Relaxed structures: P63/mmc BN(0001) on R-3m NaLuS2(0001)

14 cells of BN(0001) on 6 of NaLuS2(0001), with [5-4-10] along [1-100]; the film is strained by +1.1% and +1.1% in the plane and +0.5% along its normal. The learned potential PET-MAD placed the film on the substrate, for up to three pairs of terminations. DFT then relaxed up to 6 Å on each side of the interface, with the rest of the substrate held and the rest of the film rigid, and the same atoms of each slab alone.

The interface (84 B, 18 Lu, 84 N, 18 Na and 36 S atoms), relaxed in r2SCAN+rVV10:
240
Lattice="-5.7972 -3.347 0 5.7972 -10.0411 0 0 0 51.2" pbc="T T F"
Na 1.907 -10.055 6.582
Na -0.026 -6.708 6.582
Na -1.958 -3.361 6.582
S -0.007 -11.159 7.992
S -1.94 -7.812 7.992
S 1.935 -7.807 7.951
S -3.872 -4.465 7.992
S 0.003 -4.46 7.951
S -1.93 -1.113 7.951
Lu 3.878 -8.919 9.45
Lu 1.946 -5.572 9.45
Lu 0.013 -2.224 9.45
Lu 1.908 -12.283 9.478
Lu -0.024 -8.936 9.478
Lu -1.957 -5.589 9.478
S 1.944 -10.032 10.946
S 0.012 -6.685 10.946
S -1.921 -3.338 10.946
S 3.851 -6.701 10.952
S 1.918 -3.354 10.952
S -0.014 -0.007 10.952
Na 0 -11.157 12.728
Na -1.932 -7.81 12.728
Na 1.932 -7.81 12.728
Na -3.865 -4.463 12.728
Na 0 -4.463 12.728
Na -1.932 -1.116 12.728
S 0 -8.925 14.519
S 3.865 -8.925 14.519
S -1.932 -5.578 14.519
S 1.932 -5.578 14.519
S -3.865 -2.231 14.519
S 0 -2.231 14.519
Lu 1.932 -10.041 15.997
Lu 0 -6.694 15.997
Lu 3.865 -6.694 15.997
Lu -1.932 -3.347 15.997
Lu 1.932 -3.347 15.997
Lu 0 0 15.997
S 0 -11.157 17.475
S -1.932 -7.81 17.475
S 1.932 -7.81 17.475
S -3.865 -4.463 17.475
S 0 -4.463 17.475
S -1.932 -1.116 17.475
Na 0 -8.925 19.266
Na 3.865 -8.925 19.266
Na -1.932 -5.578 19.266
Na 1.932 -5.578 19.266
Na -3.865 -2.231 19.266
Na 0 -2.231 19.266
S -1.926 -10.037 21.058
S 1.922 -10.045 21.069
S -3.856 -6.693 21.055
S -0.011 -6.703 21.073
S -1.94 -3.354 21.068
S -5.788 -3.341 21.051
Lu -0.023 -11.169 22.543
Lu -1.957 -7.827 22.549
Lu 1.952 -7.798 22.535
Lu -3.887 -4.477 22.538
Lu 0.023 -4.454 22.531
Lu -1.91 -1.102 22.525
S -0.014 -8.936 24.027
S 3.882 -8.919 24.008
S -1.951 -5.59 24.019
S 1.94 -5.576 24.016
S -3.881 -2.241 24.015
S 0.015 -2.221 24.004
Na -1.917 -3.336 25.348
Na 1.963 -10.038 25.371
Na -0.005 -6.689 25.391
B 0.716 -12.421 27.913
N -0.659 -11.94 27.918
N 1.824 -11.458 27.948
B -0.939 -10.509 27.915
B 4.04 -9.547 27.9
N 2.65 -9.072 27.915
B -2.593 -8.595 27.895
B -0.111 -8.119 27.937
N -1.485 -7.635 27.901
B 2.383 -7.632 27.896
N 0.995 -7.157 27.899
N 3.481 -6.68 27.906
B -1.77 -6.202 27.922
N -3.145 -5.722 27.934
B 0.73 -5.715 27.944
N -0.656 -5.246 27.931
N 1.827 -4.766 27.942
B -3.428 -4.294 27.92
N -4.801 -3.811 27.917
N -2.314 -3.332 27.904
B 1.551 -3.333 27.922
N 0.169 -2.855 27.94
B -2.591 -1.891 27.934
B -0.104 -1.42 27.902
N -1.489 -0.943 27.909
B 1.544 -10.025 27.996
N 0.168 -9.55 27.969
B -0.926 -3.809 27.95
N 0.715 -12.423 31.216
B -0.665 -11.945 31.215
B 1.819 -11.467 31.215
N -0.941 -10.511 31.217
N 1.544 -10.033 31.214
B 0.163 -9.555 31.216
N 4.028 -9.555 31.215
B 2.648 -9.076 31.216
N -2.597 -8.598 31.216
N -0.113 -8.12 31.215
B -1.494 -7.642 31.216
N 2.371 -7.642 31.215
B 0.991 -7.164 31.217
B 3.476 -6.685 31.215
N -1.769 -6.207 31.215
B -3.15 -5.729 31.216
N 0.715 -5.729 31.214
B -0.665 -5.251 31.216
B 1.82 -4.773 31.215
N -3.426 -4.295 31.215
B -4.806 -3.817 31.215
N -0.941 -3.817 31.213
B -2.322 -3.339 31.216
N 1.543 -3.339 31.217
B 0.164 -2.86 31.215
N -2.597 -1.904 31.214
N -0.113 -1.426 31.216
B -1.493 -0.948 31.216
B 0.713 -12.422 34.502
N -0.668 -11.944 34.502
N 1.817 -11.466 34.502
B -0.944 -10.51 34.502
B 1.541 -10.031 34.502
N 0.161 -9.553 34.502
B 4.025 -9.553 34.502
N 2.645 -9.075 34.502
B -2.6 -8.597 34.502
B -0.115 -8.119 34.502
N -1.496 -7.641 34.502
B 2.369 -7.641 34.502
N 0.989 -7.163 34.502
N 3.473 -6.684 34.502
B -1.772 -6.206 34.502
N -3.152 -5.728 34.502
B 0.713 -5.728 34.502
N -0.668 -5.25 34.502
N 1.817 -4.772 34.502
B -3.428 -4.294 34.502
N -4.809 -3.816 34.502
B -0.944 -3.816 34.502
N -2.324 -3.337 34.502
B 1.541 -3.337 34.502
N 0.161 -2.859 34.502
B -2.6 -1.903 34.502
B -0.116 -1.425 34.502
N -1.496 -0.947 34.502
N 0.713 -12.422 37.755
B -0.668 -11.944 37.755
B 1.817 -11.466 37.755
N -0.944 -10.51 37.755
N 1.541 -10.031 37.755
B 0.161 -9.553 37.755
N 4.025 -9.553 37.755
B 2.645 -9.075 37.755
N -2.6 -8.597 37.755
N -0.115 -8.119 37.755
B -1.496 -7.641 37.755
N 2.369 -7.641 37.755
B 0.989 -7.163 37.755
B 3.473 -6.684 37.755
N -1.772 -6.206 37.755
B -3.152 -5.728 37.755
N 0.713 -5.728 37.755
B -0.668 -5.25 37.755
B 1.817 -4.772 37.755
N -3.428 -4.294 37.755
B -4.809 -3.816 37.755
N -0.944 -3.816 37.755
B -2.324 -3.337 37.755
N 1.541 -3.337 37.755
B 0.161 -2.859 37.755
N -2.6 -1.903 37.755
N -0.116 -1.425 37.755
B -1.496 -0.947 37.755
B 0.712 -12.428 41.136
N -0.668 -11.95 41.136
N 1.816 -11.472 41.136
B -0.944 -10.516 41.136
B 1.54 -10.038 41.136
N 0.16 -9.56 41.136
B 4.025 -9.56 41.136
N 2.644 -9.082 41.136
B -2.601 -8.603 41.136
B -0.116 -8.125 41.136
N -1.496 -7.647 41.136
B 2.369 -7.647 41.136
N 0.988 -7.169 41.136
N 3.473 -6.691 41.136
B -1.772 -6.213 41.136
N -3.153 -5.735 41.136
B 0.712 -5.734 41.136
N -0.668 -5.256 41.136
N 1.816 -4.778 41.136
B -3.429 -4.3 41.136
N -4.809 -3.822 41.136
B -0.944 -3.822 41.136
N -2.325 -3.344 41.136
B 1.54 -3.344 41.136
N 0.16 -2.866 41.136
B -2.6 -1.909 41.136
B -0.116 -1.431 41.136
N -1.496 -0.953 41.136
N 0.724 -12.421 44.488
B -0.656 -11.943 44.488
B 1.829 -11.465 44.488
N -0.932 -10.509 44.488
N 1.552 -10.03 44.488
B 0.172 -9.552 44.488
N 4.037 -9.552 44.488
B 2.657 -9.074 44.488
N -2.589 -8.596 44.488
N -0.104 -8.118 44.488
B -1.484 -7.64 44.488
N 2.381 -7.64 44.488
B 1 -7.162 44.488
B 3.485 -6.683 44.488
N -1.76 -6.205 44.488
B -3.14 -5.727 44.488
N 0.724 -5.727 44.488
B -0.656 -5.249 44.488
B 1.829 -4.771 44.488
N -3.417 -4.293 44.488
B -4.797 -3.815 44.488
N -0.932 -3.814 44.488
B -2.312 -3.336 44.488
N 1.552 -3.336 44.488
B 0.172 -2.858 44.488
N -2.589 -1.902 44.488
N -0.104 -1.424 44.488
B -1.484 -0.946 44.488

The strained slab of P63/mmc BN(0001) alone (84 B and 84 N atoms), relaxed in r2SCAN+rVV10:
168
Lattice="-5.7972 -3.347 0 5.7972 -10.0411 0 0 0 30.24" pbc="T T F"
B 0.713 -12.429 6.761
N -0.668 -11.951 6.76
N 1.816 -11.472 6.76
B -0.943 -10.516 6.761
B 1.541 -10.038 6.76
N 0.16 -9.56 6.76
B 4.025 -9.56 6.761
N 2.644 -9.081 6.76
B -2.6 -8.604 6.76
B -0.115 -8.126 6.76
N -1.496 -7.647 6.76
B 2.369 -7.647 6.761
N 0.988 -7.168 6.76
N 3.473 -6.691 6.76
B -1.771 -6.213 6.76
N -3.152 -5.734 6.76
B 0.713 -5.734 6.761
N -0.668 -5.256 6.76
N 1.817 -4.778 6.76
B -3.428 -4.3 6.761
N -4.809 -3.822 6.76
B -0.944 -3.822 6.761
N -2.325 -3.344 6.76
B 1.541 -3.344 6.76
N 0.16 -2.865 6.76
B -2.6 -1.909 6.761
B -0.116 -1.431 6.761
N -1.496 -0.953 6.76
N 0.707 -12.43 10.11
B -0.673 -11.952 10.109
B 1.811 -11.473 10.109
N -0.949 -10.517 10.11
N 1.535 -10.039 10.11
B 0.155 -9.561 10.109
N 4.02 -9.561 10.11
B 2.64 -9.083 10.109
N -2.606 -8.604 10.109
N -0.121 -8.126 10.11
B -1.501 -7.648 10.109
N 2.364 -7.648 10.11
B 0.984 -7.17 10.109
B 3.468 -6.692 10.109
N -1.777 -6.214 10.109
B -3.157 -5.736 10.109
N 0.707 -5.735 10.109
B -0.673 -5.257 10.11
B 1.812 -4.779 10.109
N -3.433 -4.301 10.109
B -4.813 -3.823 10.109
N -0.949 -3.823 10.109
B -2.329 -3.345 10.109
N 1.536 -3.345 10.109
B 0.155 -2.867 10.11
N -2.606 -1.911 10.11
N -0.121 -1.432 10.11
B -1.501 -0.954 10.109
B 0.701 -12.425 13.494
N -0.679 -11.947 13.494
N 1.805 -11.469 13.494
B -0.955 -10.513 13.494
B 1.529 -10.035 13.494
N 0.149 -9.556 13.494
B 4.014 -9.556 13.494
N 2.634 -9.078 13.494
B -2.612 -8.6 13.494
B -0.127 -8.122 13.494
N -1.507 -7.644 13.494
B 2.358 -7.644 13.494
N 0.977 -7.166 13.494
N 3.462 -6.688 13.494
B -1.783 -6.21 13.494
N -3.164 -5.731 13.494
B 0.701 -5.731 13.494
N -0.679 -5.253 13.494
N 1.805 -4.775 13.494
B -3.44 -4.297 13.494
N -4.82 -3.819 13.494
B -0.955 -3.819 13.494
N -2.336 -3.341 13.494
B 1.529 -3.341 13.494
N 0.149 -2.862 13.494
B -2.612 -1.906 13.494
B -0.127 -1.428 13.494
N -1.507 -0.95 13.494
N 0.701 -12.425 16.747
B -0.679 -11.947 16.747
B 1.805 -11.469 16.747
N -0.955 -10.513 16.747
N 1.529 -10.035 16.747
B 0.149 -9.556 16.747
N 4.014 -9.556 16.747
B 2.634 -9.078 16.747
N -2.612 -8.6 16.747
N -0.127 -8.122 16.747
B -1.507 -7.644 16.747
N 2.358 -7.644 16.747
B 0.977 -7.166 16.747
B 3.462 -6.688 16.747
N -1.783 -6.21 16.747
B -3.164 -5.731 16.747
N 0.701 -5.731 16.747
B -0.679 -5.253 16.747
B 1.805 -4.775 16.747
N -3.44 -4.297 16.747
B -4.82 -3.819 16.747
N -0.955 -3.819 16.747
B -2.336 -3.341 16.747
N 1.529 -3.341 16.747
B 0.149 -2.862 16.747
N -2.612 -1.906 16.747
N -0.127 -1.428 16.747
B -1.507 -0.95 16.747
B 0.701 -12.432 20.128
N -0.68 -11.954 20.128
N 1.805 -11.476 20.128
B -0.956 -10.519 20.128
B 1.529 -10.041 20.128
N 0.148 -9.563 20.128
B 4.013 -9.563 20.128
N 2.633 -9.085 20.128
B -2.612 -8.607 20.128
B -0.128 -8.128 20.128
N -1.508 -7.65 20.128
B 2.357 -7.65 20.128
N 0.977 -7.172 20.128
N 3.461 -6.694 20.128
B -1.784 -6.216 20.128
N -3.164 -5.738 20.128
B 0.701 -5.738 20.128
N -0.68 -5.26 20.128
N 1.805 -4.782 20.128
B -3.44 -4.303 20.128
N -4.821 -3.825 20.128
B -0.956 -3.825 20.128
N -2.336 -3.347 20.128
B 1.529 -3.347 20.128
N 0.148 -2.869 20.128
B -2.612 -1.912 20.128
B -0.128 -1.434 20.128
N -1.508 -0.956 20.128
N 0.713 -12.424 23.48
B -0.668 -11.946 23.48
B 1.817 -11.468 23.48
N -0.944 -10.512 23.48
N 1.541 -10.034 23.48
B 0.161 -9.555 23.48
N 4.025 -9.556 23.48
B 2.645 -9.077 23.48
N -2.6 -8.599 23.48
N -0.116 -8.121 23.48
B -1.496 -7.643 23.48
N 2.369 -7.643 23.48
B 0.989 -7.165 23.48
B 3.473 -6.687 23.48
N -1.772 -6.208 23.48
B -3.152 -5.73 23.48
N 0.712 -5.73 23.48
B -0.668 -5.252 23.48
B 1.817 -4.774 23.48
N -3.428 -4.296 23.48
B -4.809 -3.818 23.48
N -0.944 -3.818 23.48
B -2.324 -3.34 23.48
N 1.541 -3.34 23.48
B 0.161 -2.861 23.48
N -2.6 -1.905 23.48
N -0.116 -1.427 23.48
B -1.496 -0.949 23.48
